Relaxed structures from a DFT study of Mn at the Σ11 (113)[1-10] symmetric tilt grain boundary in fcc Rh

They can include metastable forms and reference structures, such as a clean host or a free molecule. Learned potentials proposed many of the starting structures, and made any amorphous part.

A bicrystal and its third vector (MnRh167, net moment 2.4 μB), relaxed in r2SCAN:
168
Lattice="9.4061 4.4566 0.0001 0 8.9132 0.0002 0 0.0007 27.7438" pbc="T T T"
Rh 1.342 3.238 -0.001
Rh 4.029 3.239 0
Rh 6.717 3.239 0.001
Rh 2.685 7.696 -0.001
Rh 5.373 7.696 0.001
Rh 8.061 7.695 0
Rh 9.405 12.152 -0.001
Rh 1.342 5.67 1.267
Rh 4.029 5.67 1.266
Rh 6.716 5.67 1.268
Rh 9.404 5.67 1.268
Rh 2.686 10.126 1.268
Rh 5.374 10.127 1.268
Rh 8.061 10.126 1.266
Rh 2.686 3.652 2.325
Rh 5.373 3.653 2.326
Rh 1.342 8.108 2.325
Rh 4.03 8.107 2.325
Rh 6.717 8.109 2.326
Rh 9.404 8.109 2.325
Rh 8.06 12.564 2.325
Rh 1.342 1.63 3.505
Rh 2.686 6.086 3.507
Rh 5.376 6.087 3.509
Rh 8.06 6.086 3.507
Rh 4.03 10.543 3.507
Rh 6.715 10.544 3.509
Rh 9.404 10.542 3.507
Rh 1.342 4.053 4.647
Rh 4.029 4.054 4.644
Rh 6.717 4.053 4.645
Rh 2.686 8.509 4.644
Rh 5.373 8.51 4.645
Rh 8.061 8.51 4.645
Rh 9.405 12.966 4.644
Rh 0 2.029 5.788
Rh 2.684 2.029 5.788
Rh 1.342 6.485 5.791
Rh 4.03 6.485 5.789
Rh 6.719 6.486 5.794
Rh 5.371 10.943 5.794
Rh 8.061 10.942 5.789
Rh 2.686 4.46 6.939
Rh 5.374 4.461 6.936
Rh 8.063 4.461 6.933
Rh 1.342 8.918 6.939
Rh 4.028 8.917 6.933
Rh 6.716 8.918 6.936
Rh 9.405 8.917 6.939
Rh 1.342 2.439 8.087
Rh 4.036 2.434 8.072
Rh 2.687 6.891 8.082
Rh 5.373 6.891 8.082
Rh 8.054 6.891 8.072
Rh 6.717 11.348 8.082
Rh 9.403 11.348 8.082
Rh 0.002 0.416 9.227
Rh 1.342 4.871 9.24
Rh 4.029 4.868 9.229
Rh 6.719 4.864 9.231
Rh 2.683 9.329 9.227
Rh 5.371 9.321 9.231
Rh 8.061 9.325 9.229
Rh 0.005 2.838 10.364
Rh 2.679 2.838 10.364
Rh 5.369 2.838 10.363
Rh 1.342 7.282 10.367
Rh 4.029 7.301 10.36
Rh 6.721 7.295 10.364
Rh 8.061 11.758 10.36
Rh 5.372 5.271 11.548
Rh 8.071 5.28 11.546
Rh 4.019 9.737 11.546
Rh 6.718 9.728 11.548
Rh 1.342 0.813 11.551
Rh -0.001 5.269 11.552
Rh 2.685 5.269 11.552
Mn 1.342 3.243 12.629
Rh 4.029 3.245 12.6
Rh 6.726 3.254 12.602
Rh 2.687 7.709 12.607
Rh 5.364 7.711 12.602
Rh 8.061 7.702 12.6
Rh 9.403 12.166 12.607
Rh 1.342 5.696 13.881
Rh 4.027 5.673 13.866
Rh 6.716 5.684 13.872
Rh 9.394 5.688 13.869
Rh 2.697 10.145 13.87
Rh 5.374 10.141 13.872
Rh 8.063 10.13 13.866
Rh 1.342 3.272 15.128
Rh 4.027 3.254 15.137
Rh 6.72 3.252 15.139
Rh 2.689 7.71 15.144
Rh 5.37 7.708 15.139
Rh 8.063 7.711 15.137
Rh 9.401 12.167 15.144
Rh 1.342 0.822 16.181
Rh 0 5.272 16.195
Rh 2.684 5.272 16.195
Rh 5.374 5.272 16.196
Rh 8.063 5.273 16.198
Rh 4.027 9.729 16.198
Rh 6.716 9.728 16.196
Rh 2.689 2.835 17.384
Rh 5.374 2.838 17.375
Rh 1.342 7.293 17.38
Rh 4.03 7.294 17.381
Rh 6.716 7.294 17.376
Rh 9.401 7.291 17.384
Rh 8.06 11.75 17.381
Rh 0 0.412 18.515
Rh 1.342 4.87 18.516
Rh 4.03 4.87 18.516
Rh 6.717 4.871 18.517
Rh 2.684 9.326 18.515
Rh 5.373 9.327 18.517
Rh 8.06 9.327 18.516
Rh 1.342 2.437 19.66
Rh 4.028 2.439 19.659
Rh 2.686 6.895 19.662
Rh 5.374 6.894 19.662
Rh 8.062 6.895 19.659
Rh 6.716 11.351 19.662
Rh 9.404 11.351 19.662
Rh 2.686 4.463 20.808
Rh 5.373 4.463 20.808
Rh 8.06 4.463 20.807
Rh 1.342 8.919 20.808
Rh 4.03 8.919 20.807
Rh 6.717 8.919 20.808
Rh 9.404 8.919 20.808
Rh 2.685 2.031 21.954
Rh 1.342 6.487 21.953
Rh 4.029 6.487 21.954
Rh 6.718 6.487 21.952
Rh 9.405 6.487 21.954
Rh 5.372 10.944 21.952
Rh 8.061 10.943 21.954
Rh 1.342 4.055 23.098
Rh 4.029 4.055 23.098
Rh 6.717 4.055 23.097
Rh 2.686 8.511 23.098
Rh 5.373 8.511 23.097
Rh 8.061 8.512 23.098
Rh 9.405 12.968 23.098
Rh 1.342 1.632 24.236
Rh 2.686 6.088 24.237
Rh 5.374 6.087 24.238
Rh 8.06 6.088 24.236
Rh 4.03 10.545 24.236
Rh 6.717 10.544 24.238
Rh 9.404 10.545 24.237
Rh 2.686 3.653 25.418
Rh 5.373 3.653 25.418
Rh 1.342 8.11 25.418
Rh 4.03 8.11 25.418
Rh 6.717 8.11 25.418
Rh 9.404 8.11 25.418
Rh 8.06 12.566 25.418
Rh 1.342 5.671 26.476
Rh 4.03 5.671 26.476
Rh 6.717 5.671 26.476
Rh 9.404 5.671 26.476
Rh 2.686 10.128 26.476
Rh 5.373 10.128 26.476
Rh 8.06 10.128 26.476

A bicrystal and its third vector (MnRh71, net moment 2.2 μB), relaxed in r2SCAN:
72
Lattice="4.0312 4.4566 0.0002 -4.0312 4.4566 0.0004 -0.0008 0.0019 27.7461" pbc="T T T"
Rh -1.344 3.239 0.001
Rh 1.344 3.238 0.001
Rh 0 7.696 0.001
Rh 0 1.212 1.266
Rh -1.344 5.668 1.267
Rh 1.343 5.669 1.268
Rh -2.688 3.651 2.329
Rh -0.001 3.65 2.327
Rh 2.688 3.65 2.327
Rh -1.347 1.628 3.509
Rh 1.343 1.629 3.508
Rh 0.003 6.084 3.509
Rh -1.344 4.051 4.647
Rh 1.344 4.051 4.647
Rh 0 8.508 4.647
Rh 0 2.026 5.79
Rh -1.344 6.483 5.79
Rh 1.343 6.483 5.8
Rh -2.688 4.462 6.941
Rh -0.001 4.458 6.938
Rh 2.688 4.458 6.938
Rh -1.35 2.43 8.076
Rh 1.343 2.436 8.087
Rh 0.005 6.887 8.077
Rh 0.004 0.412 9.234
Rh -1.348 4.869 9.235
Rh 1.343 4.863 9.244
Rh 0.01 2.846 10.363
Rh -1.355 7.303 10.364
Rh 1.344 7.284 10.369
Rh -2.688 5.263 11.553
Rh -0.004 5.279 11.554
Rh 2.69 5.279 11.554
Rh -1.333 3.245 12.607
Mn 1.343 3.242 12.628
Rh -0.011 7.702 12.607
Rh -0.011 1.217 13.866
Rh -1.334 5.674 13.867
Rh 1.343 5.692 13.885
Rh -1.336 3.253 15.142
Rh 1.343 3.266 15.127
Rh -0.009 7.709 15.143
Rh -2.688 5.275 16.185
Rh 0 5.27 16.199
Rh 2.686 5.27 16.198
Rh -0.002 2.833 17.388
Rh -1.344 7.29 17.388
Rh 1.343 7.292 17.376
Rh 0.001 0.412 18.517
Rh -1.347 4.868 18.518
Rh 1.343 4.869 18.519
Rh -1.343 2.437 19.662
Rh 1.343 2.436 19.665
Rh -0.003 6.894 19.662
Rh -2.689 4.462 20.812
Rh -0.002 4.462 20.811
Rh 2.687 4.462 20.81
Rh -0.002 2.03 21.958
Rh -1.344 6.486 21.958
Rh 1.343 6.487 21.953
Rh -1.345 4.054 23.101
Rh 1.343 4.054 23.099
Rh -0.001 8.51 23.101
Rh -1.346 1.631 24.242
Rh 1.343 1.632 24.24
Rh -0.001 6.088 24.242
Rh -2.689 3.654 25.421
Rh -0.001 3.654 25.42
Rh 2.686 3.654 25.42
Rh -0.002 1.215 26.481
Rh -1.345 5.672 26.482
Rh 1.342 5.672 26.481

A bicrystal and its third vector (MnRh23, net moment 3.1 μB), relaxed in r2SCAN:
24
Lattice="2.6874 0 0 1.3437 4.4566 0.0048 0.0001 0.0299 27.7255" pbc="T T T"
Rh 1.342 3.236 0.003
Rh 2.686 1.211 1.268
Rh 2.686 3.651 2.328
Rh 1.342 1.629 3.51
Rh 1.342 4.053 4.644
Rh 2.685 2.028 5.794
Rh 2.685 4.458 6.943
Rh 1.342 2.428 8.068
Rh 2.685 0.416 9.25
Rh 2.685 2.856 10.368
Rh 1.341 0.82 11.544
Mn 1.341 3.26 12.61
Rh 2.685 1.286 13.866
Rh 1.342 3.323 15.114
Rh 1.342 0.879 16.167
Rh 2.685 2.891 17.373
Rh 2.685 0.468 18.499
Rh 1.342 2.494 19.642
Rh 1.342 0.064 20.795
Rh 2.686 2.087 21.937
Rh 1.342 4.111 23.08
Rh 1.342 1.688 24.223
Rh 2.686 3.71 25.4
Rh 2.686 1.27 26.46
